Relaxed surfaces of BiInTe (Pnma)

Miller indices refer to the conventional cell with roughly a = 17.3 Å, b = 4.4 Å, c = 5.7 Å. A slab's termination, or an adsorbate's site, needn't be the most stable one. Unless it was free, the lattice is the bulk crystal's, which may come from another functional.

A (001) slab with S added as an adsorbate (16 Bi, 16 In, 1 S and 16 Te atoms), relaxed in r2SCAN+rVV10 with the first 38 atoms held:
49
Lattice="8.8286 0 0 0 17.417 0 0 0 27.7091" pbc="T T F"
Te 3.311 14.835 6.094
Te 7.725 14.835 6.094
Bi 3.311 0.295 7.491
Bi 7.725 0.295 7.491
In 1.104 14.435 7.832
In 5.518 14.435 7.832
Te 1.104 11.725 8.673
Te 5.518 11.725 8.673
In 3.311 2.959 9.288
In 7.725 2.959 9.288
Bi 1.104 16.856 9.453
Bi 5.518 16.856 9.453
Bi 1.104 8.147 10.364
Bi 5.518 8.147 10.364
In 3.311 11.667 10.529
In 7.725 11.667 10.529
Te 1.104 3.028 11.14
Te 5.518 3.028 11.14
Te 3.311 14.389 11.373
Te 7.725 14.389 11.373
In 1.104 5.75 11.984
In 5.518 5.75 11.984
Bi 3.311 9.27 12.149
Bi 7.725 9.27 12.149
Bi 3.311 0.561 13.06
Bi 7.725 0.561 13.06
In 1.104 14.458 13.225
In 5.518 14.458 13.225
Te 3.311 5.68 13.836
Te 7.725 5.68 13.836
Te 1.104 11.737 14.069
Te 5.518 11.737 14.069
In 3.311 2.959 14.68
In 7.725 2.959 14.68
Bi 1.104 16.856 14.845
Bi 5.518 16.856 14.845
Bi 1.104 8.147 15.756
Bi 5.518 8.147 15.756
In 7.726 11.187 15.768
In 3.319 12.867 15.985
Te 1.113 3.044 16.544
Te 5.509 3.041 16.541
Bi 3.311 9.52 17.245
In 1.029 5.747 17.392
In 5.6 5.745 17.394
Bi 7.727 8.991 17.723
Te 3.313 5.895 19.167
Te 7.73 5.931 19.203
S 3.309 8.263 19.501

A (001) slab with S added as an adsorbate (16 Bi, 16 In, 1 S and 16 Te atoms), relaxed in r2SCAN+rVV10 with the first 38 atoms held:
49
Lattice="8.8286 0 0 0 17.417 0 0 0 27.7091" pbc="T T F"
Te 3.311 14.835 6.094
Te 7.725 14.835 6.094
Bi 3.311 0.295 7.491
Bi 7.725 0.295 7.491
In 1.104 14.435 7.832
In 5.518 14.435 7.832
Te 1.104 11.725 8.673
Te 5.518 11.725 8.673
In 3.311 2.959 9.288
In 7.725 2.959 9.288
Bi 1.104 16.856 9.453
Bi 5.518 16.856 9.453
Bi 1.104 8.147 10.364
Bi 5.518 8.147 10.364
In 3.311 11.667 10.529
In 7.725 11.667 10.529
Te 1.104 3.028 11.14
Te 5.518 3.028 11.14
Te 3.311 14.389 11.373
Te 7.725 14.389 11.373
In 1.104 5.75 11.984
In 5.518 5.75 11.984
Bi 3.311 9.27 12.149
Bi 7.725 9.27 12.149
Bi 3.311 0.561 13.06
Bi 7.725 0.561 13.06
In 1.104 14.458 13.225
In 5.518 14.458 13.225
Te 3.311 5.68 13.836
Te 7.725 5.68 13.836
Te 1.104 11.737 14.069
Te 5.518 11.737 14.069
In 3.311 2.959 14.68
In 7.725 2.959 14.68
Bi 1.104 16.856 14.845
Bi 5.518 16.856 14.845
Bi 1.104 8.147 15.756
Bi 5.518 8.147 15.756
S 6.348 13.24 15.853
In 3.29 11.175 15.969
In 7.968 11.332 16.145
Te 1.104 2.998 16.517
Te 5.516 2.996 16.511
In 1.052 5.689 17.372
In 5.565 5.689 17.372
Bi 7.739 8.869 17.743
Bi 3.316 8.757 17.829
Te 3.303 5.929 19.096
Te 7.726 5.874 19.165

A (001) slab (16 Bi, 16 In and 16 Te atoms), relaxed in r2SCAN+rVV10 with the first 38 atoms held:
48
Lattice="8.8286 0 0 0 17.417 0 0 0 27.7091" pbc="T T F"
Te 3.311 14.835 6.094
Te 7.725 14.835 6.094
Bi 3.311 0.295 7.491
Bi 7.725 0.295 7.491
In 1.104 14.435 7.832
In 5.518 14.435 7.832
Te 1.104 11.725 8.673
Te 5.518 11.725 8.673
In 3.311 2.959 9.288
In 7.725 2.959 9.288
Bi 1.104 16.856 9.453
Bi 5.518 16.856 9.453
Bi 1.104 8.147 10.364
Bi 5.518 8.147 10.364
In 3.311 11.667 10.529
In 7.725 11.667 10.529
Te 1.104 3.028 11.14
Te 5.518 3.028 11.14
Te 3.311 14.389 11.373
Te 7.725 14.389 11.373
In 1.104 5.75 11.984
In 5.518 5.75 11.984
Bi 3.311 9.27 12.149
Bi 7.725 9.27 12.149
Bi 3.311 0.561 13.06
Bi 7.725 0.561 13.06
In 1.104 14.458 13.225
In 5.518 14.458 13.225
Te 3.311 5.68 13.836
Te 7.725 5.68 13.836
Te 1.104 11.737 14.069
Te 5.518 11.737 14.069
In 3.311 2.959 14.68
In 7.725 2.959 14.68
Bi 1.104 16.856 14.845
Bi 5.518 16.856 14.845
Bi 1.104 8.147 15.756
Bi 5.518 8.147 15.756
In 3.319 11.155 15.864
In 7.728 11.168 15.888
Te 1.103 3.005 16.516
Te 5.518 3.007 16.517
In 1.109 5.693 17.387
In 5.505 5.695 17.387
Bi 7.725 8.838 17.788
Bi 3.309 8.859 17.777
Te 3.306 5.914 19.146
Te 7.72 5.94 19.128

A (001) slab (8 Bi, 8 In and 8 Te atoms), relaxed in RPBE with the first 16 atoms held:
24
Lattice="4.47 0 0 0 17.6087 0 0 0 29.4185" pbc="T T F"
In 1.118 5.764 10.922
Bi 3.353 9.441 10.888
Bi 3.353 0.637 12.292
In 1.118 14.569 12.258
Te 3.353 5.712 12.829
Te 1.118 11.897 13.469
In 3.353 3.04 14.041
Bi 1.118 16.972 14.007
Bi 1.118 8.168 15.411
In 3.353 11.844 15.377
Te 1.118 3.093 15.949
Te 3.353 14.516 16.589
Bi 3.353 9.441 17.127
In 1.118 5.764 17.161
Bi 3.353 0.637 18.531
In 1.118 14.569 18.497
Te 1.118 11.446 7.419
Bi 1.118 8.573 8.917
In 3.353 11.875 9.21
Te 3.353 14.556 10.344
Te 3.353 5.751 19.074
In 3.353 3.071 20.208
Bi 1.118 17.377 20.502
Te 1.118 2.642 22

A (001) slab with N added as an adsorbate (16 Bi, 16 In, 1 N and 16 Te atoms), relaxed in RPBE with the first 40 atoms held:
49
Lattice="8.9401 0 0 0 17.6087 0 0 0 29.4185" pbc="T T F"
Te 1.118 11.446 6.169
Te 5.588 11.446 6.169
Bi 1.118 8.573 7.667
Bi 5.588 8.573 7.667
In 3.353 11.875 7.96
In 7.823 11.875 7.96
Te 3.353 14.556 9.094
Te 7.823 14.556 9.094
Bi 3.353 9.441 9.638
Bi 7.823 9.441 9.638
In 1.118 5.764 9.672
In 5.588 5.764 9.672
Bi 3.353 0.637 11.042
Bi 7.823 0.637 11.042
In 1.118 14.569 11.008
In 5.588 14.569 11.008
Te 3.353 5.712 11.579
Te 7.823 5.712 11.579
Te 1.118 11.897 12.219
Te 5.588 11.897 12.219
In 3.353 3.04 12.791
In 7.823 3.04 12.791
Bi 1.118 16.972 12.757
Bi 5.588 16.972 12.757
In 3.353 11.844 14.127
In 7.823 11.844 14.127
Bi 1.118 8.168 14.161
Bi 5.588 8.168 14.161
Te 1.118 3.093 14.699
Te 5.588 3.093 14.699
Te 3.353 14.516 15.339
Te 7.823 14.516 15.339
In 1.118 5.764 15.911
In 5.588 5.764 15.911
Bi 3.353 9.441 15.877
Bi 7.823 9.441 15.877
In 1.118 14.569 17.247
In 5.588 14.569 17.247
Bi 3.353 0.637 17.281
Bi 7.823 0.637 17.281
Te 3.354 5.696 17.842
Te 7.825 5.75 17.84
N 5.077 17.1 17.957
In 7.933 3.086 18.935
In 3.304 3.017 19.025
Bi 1.098 17.275 19.211
Bi 6.206 17.388 19.779
Te 5.64 2.591 20.744
Te 1.084 2.677 20.843

A (001) slab with N added as an adsorbate (16 Bi, 16 In, 1 N and 16 Te atoms, net moment 1 μB), relaxed in RPBE with the first 40 atoms held:
49
Lattice="8.9401 0 0 0 17.6087 0 0 0 29.4185" pbc="T T F"
Te 1.118 11.446 6.169
Te 5.588 11.446 6.169
Bi 1.118 8.573 7.667
Bi 5.588 8.573 7.667
In 3.353 11.875 7.96
In 7.823 11.875 7.96
Te 3.353 14.556 9.094
Te 7.823 14.556 9.094
Bi 3.353 9.441 9.638
Bi 7.823 9.441 9.638
In 1.118 5.764 9.672
In 5.588 5.764 9.672
Bi 3.353 0.637 11.042
Bi 7.823 0.637 11.042
In 1.118 14.569 11.008
In 5.588 14.569 11.008
Te 3.353 5.712 11.579
Te 7.823 5.712 11.579
Te 1.118 11.897 12.219
Te 5.588 11.897 12.219
In 3.353 3.04 12.791
In 7.823 3.04 12.791
Bi 1.118 16.972 12.757
Bi 5.588 16.972 12.757
In 3.353 11.844 14.127
In 7.823 11.844 14.127
Bi 1.118 8.168 14.161
Bi 5.588 8.168 14.161
Te 1.118 3.093 14.699
Te 5.588 3.093 14.699
Te 3.353 14.516 15.339
Te 7.823 14.516 15.339
In 1.118 5.764 15.911
In 5.588 5.764 15.911
Bi 3.353 9.441 15.877
Bi 7.823 9.441 15.877
In 1.118 14.569 17.247
In 5.588 14.569 17.247
Bi 3.353 0.637 17.281
Bi 7.823 0.637 17.281
Te 3.367 5.725 17.839
Te 7.828 5.747 17.839
N 4.469 16.717 18.422
In 7.932 3.065 18.918
In 3.449 3.037 18.981
Bi 1.138 17.391 19.22
Bi 6.14 17.276 19.681
Te 5.697 2.493 20.763
Te 1.176 2.636 20.761

A (001) slab with N added as an adsorbate (16 Bi, 16 In, 1 N and 16 Te atoms, net moment 1 μB), relaxed in RPBE with the first 40 atoms held:
49
Lattice="8.9401 0 0 0 17.6087 0 0 0 29.4185" pbc="T T F"
Te 1.118 11.446 6.169
Te 5.588 11.446 6.169
Bi 1.118 8.573 7.667
Bi 5.588 8.573 7.667
In 3.353 11.875 7.96
In 7.823 11.875 7.96
Te 3.353 14.556 9.094
Te 7.823 14.556 9.094
Bi 3.353 9.441 9.638
Bi 7.823 9.441 9.638
In 1.118 5.764 9.672
In 5.588 5.764 9.672
Bi 3.353 0.637 11.042
Bi 7.823 0.637 11.042
In 1.118 14.569 11.008
In 5.588 14.569 11.008
Te 3.353 5.712 11.579
Te 7.823 5.712 11.579
Te 1.118 11.897 12.219
Te 5.588 11.897 12.219
In 3.353 3.04 12.791
In 7.823 3.04 12.791
Bi 1.118 16.972 12.757
Bi 5.588 16.972 12.757
In 3.353 11.844 14.127
In 7.823 11.844 14.127
Bi 1.118 8.168 14.161
Bi 5.588 8.168 14.161
Te 1.118 3.093 14.699
Te 5.588 3.093 14.699
Te 3.353 14.516 15.339
Te 7.823 14.516 15.339
In 1.118 5.764 15.911
In 5.588 5.764 15.911
Bi 3.353 9.441 15.877
Bi 7.823 9.441 15.877
In 1.118 14.569 17.247
In 5.588 14.569 17.247
Bi 3.353 0.637 17.281
Bi 7.823 0.637 17.281
Te 3.362 5.708 17.784
Te 7.811 5.717 17.785
In 3.215 3.06 19.026
In 7.948 3.063 19.008
N 1.219 15.145 19.212
Bi 5.584 17.461 19.292
Bi 1.104 17.31 19.386
Te 5.585 2.618 20.69
Te 1.107 3.282 20.888

A (001) slab with N added as an adsorbate (16 Bi, 16 In, 1 N and 16 Te atoms, net moment 1 μB), relaxed in RPBE with the first 40 atoms held:
49
Lattice="8.9401 0 0 0 17.6087 0 0 0 29.4185" pbc="T T F"
Te 1.118 11.446 6.169
Te 5.588 11.446 6.169
Bi 1.118 8.573 7.667
Bi 5.588 8.573 7.667
In 3.353 11.875 7.96
In 7.823 11.875 7.96
Te 3.353 14.556 9.094
Te 7.823 14.556 9.094
Bi 3.353 9.441 9.638
Bi 7.823 9.441 9.638
In 1.118 5.764 9.672
In 5.588 5.764 9.672
Bi 3.353 0.637 11.042
Bi 7.823 0.637 11.042
In 1.118 14.569 11.008
In 5.588 14.569 11.008
Te 3.353 5.712 11.579
Te 7.823 5.712 11.579
Te 1.118 11.897 12.219
Te 5.588 11.897 12.219
In 3.353 3.04 12.791
In 7.823 3.04 12.791
Bi 1.118 16.972 12.757
Bi 5.588 16.972 12.757
In 3.353 11.844 14.127
In 7.823 11.844 14.127
Bi 1.118 8.168 14.161
Bi 5.588 8.168 14.161
Te 1.118 3.093 14.699
Te 5.588 3.093 14.699
Te 3.353 14.516 15.339
Te 7.823 14.516 15.339
In 1.118 5.764 15.911
In 5.588 5.764 15.911
Bi 3.353 9.441 15.877
Bi 7.823 9.441 15.877
In 1.118 14.569 17.247
In 5.588 14.569 17.247
Bi 3.353 0.637 17.281
Bi 7.823 0.637 17.281
Te 3.36 5.81 17.82
Te 7.815 5.808 17.818
In 3.368 3.122 18.857
In 7.81 3.12 18.859
Bi 1.113 17.258 19.296
Bi 5.587 17.41 19.259
Te 5.586 2.673 20.676
Te 1.114 3.06 20.809
N 1.163 1.071 21.003

A (001) slab with N added as an adsorbate (16 Bi, 16 In, 1 N and 16 Te atoms), relaxed in RPBE with the first 40 atoms held:
49
Lattice="8.9401 0 0 0 17.6087 0 0 0 29.4185" pbc="T T F"
Te 1.118 11.446 6.169
Te 5.588 11.446 6.169
Bi 1.118 8.573 7.667
Bi 5.588 8.573 7.667
In 3.353 11.875 7.96
In 7.823 11.875 7.96
Te 3.353 14.556 9.094
Te 7.823 14.556 9.094
Bi 3.353 9.441 9.638
Bi 7.823 9.441 9.638
In 1.118 5.764 9.672
In 5.588 5.764 9.672
Bi 3.353 0.637 11.042
Bi 7.823 0.637 11.042
In 1.118 14.569 11.008
In 5.588 14.569 11.008
Te 3.353 5.712 11.579
Te 7.823 5.712 11.579
Te 1.118 11.897 12.219
Te 5.588 11.897 12.219
In 3.353 3.04 12.791
In 7.823 3.04 12.791
Bi 1.118 16.972 12.757
Bi 5.588 16.972 12.757
In 3.353 11.844 14.127
In 7.823 11.844 14.127
Bi 1.118 8.168 14.161
Bi 5.588 8.168 14.161
Te 1.118 3.093 14.699
Te 5.588 3.093 14.699
Te 3.353 14.516 15.339
Te 7.823 14.516 15.339
In 1.118 5.764 15.911
In 5.588 5.764 15.911
Bi 3.353 9.441 15.877
Bi 7.823 9.441 15.877
In 1.118 14.569 17.247
In 5.588 14.569 17.247
Bi 3.353 0.637 17.281
Bi 7.823 0.637 17.281
N 8.778 5.074 17.628
Te 3.365 5.79 17.837
Te 7.326 6.374 18.198
In 8.402 3.184 18.705
In 3.512 3.1 18.896
Bi 1.134 17.34 19.229
Bi 5.634 0.022 19.335
Te 5.959 2.935 20.433
Te 1.387 2.59 20.786

A (001) slab with N added as an adsorbate (16 Bi, 16 In, 1 N and 16 Te atoms, net moment 1 μB), relaxed in RPBE with the first 40 atoms held:
49
Lattice="8.9401 0 0 0 17.6087 0 0 0 29.4185" pbc="T T F"
Te 1.118 11.446 6.169
Te 5.588 11.446 6.169
Bi 1.118 8.573 7.667
Bi 5.588 8.573 7.667
In 3.353 11.875 7.96
In 7.823 11.875 7.96
Te 3.353 14.556 9.094
Te 7.823 14.556 9.094
Bi 3.353 9.441 9.638
Bi 7.823 9.441 9.638
In 1.118 5.764 9.672
In 5.588 5.764 9.672
Bi 3.353 0.637 11.042
Bi 7.823 0.637 11.042
In 1.118 14.569 11.008
In 5.588 14.569 11.008
Te 3.353 5.712 11.579
Te 7.823 5.712 11.579
Te 1.118 11.897 12.219
Te 5.588 11.897 12.219
In 3.353 3.04 12.791
In 7.823 3.04 12.791
Bi 1.118 16.972 12.757
Bi 5.588 16.972 12.757
In 3.353 11.844 14.127
In 7.823 11.844 14.127
Bi 1.118 8.168 14.161
Bi 5.588 8.168 14.161
Te 1.118 3.093 14.699
Te 5.588 3.093 14.699
Te 3.353 14.516 15.339
Te 7.823 14.516 15.339
In 1.118 5.764 15.911
In 5.588 5.764 15.911
Bi 3.353 9.441 15.877
Bi 7.823 9.441 15.877
In 1.118 14.569 17.247
In 5.588 14.569 17.247
Bi 3.353 0.637 17.281
Bi 7.823 0.637 17.281
Te 7.781 5.808 17.814
Te 3.309 5.908 17.863
N 2.094 1.965 18.36
In 7.578 3.139 18.891
Bi 5.559 17.386 19.278
In 2.899 3.574 19.521
Bi 0.969 0.537 19.598
Te 5.326 2.585 20.714
Te 0.513 3.258 21.17
